Relaxed crystal structures

OsRh2Pt (I4/mmm), relaxed in r2SCAN:
{"group": "I4/mmm", "cell": {"a": 3.828, "c": 7.705}, "sites": [["Rh", "4d", 0, 0.5, 0.25], ["Os", "2a", 0, 0, 0], ["Pt", "2b", 0, 0, 0.5]]}

RhIrPt (Cmcm), relaxed in r2SCAN:
{"group": "Cmcm", "cell": {"a": 3.854, "b": 11.626, "c": 3.858}, "sites": [["Rh", "4c", 0, 0.0883, 0.25], ["Pt", "4c", 0, 0.4151, 0.25], ["Ir", "4c", 0, 0.7491, 0.25]]}

OsRh2Ir2Pt (P4mm), relaxed in r2SCAN:
{"group": "P4mm", "cell": {"a": 2.713, "c": 11.574}, "sites": [["Pt", "1a", 0, 0, 0], ["Ir", "1b", 0.5, 0.5, 0.176], ["Os", "1a", 0, 0, 0.3356], ["Ir", "1b", 0.5, 0.5, 0.4997], ["Rh", "1a", 0, 0, 0.6676], ["Rh", "1b", 0.5, 0.5, 0.8279]]}

OsRh2Ir3 (Cmmm), relaxed in r2SCAN:
{"group": "Cmmm", "cell": {"a": 3.824, "b": 11.499, "c": 3.82}, "sites": [["Os", "2a", 0, 0, 0], ["Ir", "2c", 0.5, 0, 0.5], ["Rh", "4i", 0, 0.3384, 0], ["Ir", "4j", 0, 0.1661, 0.5]]}
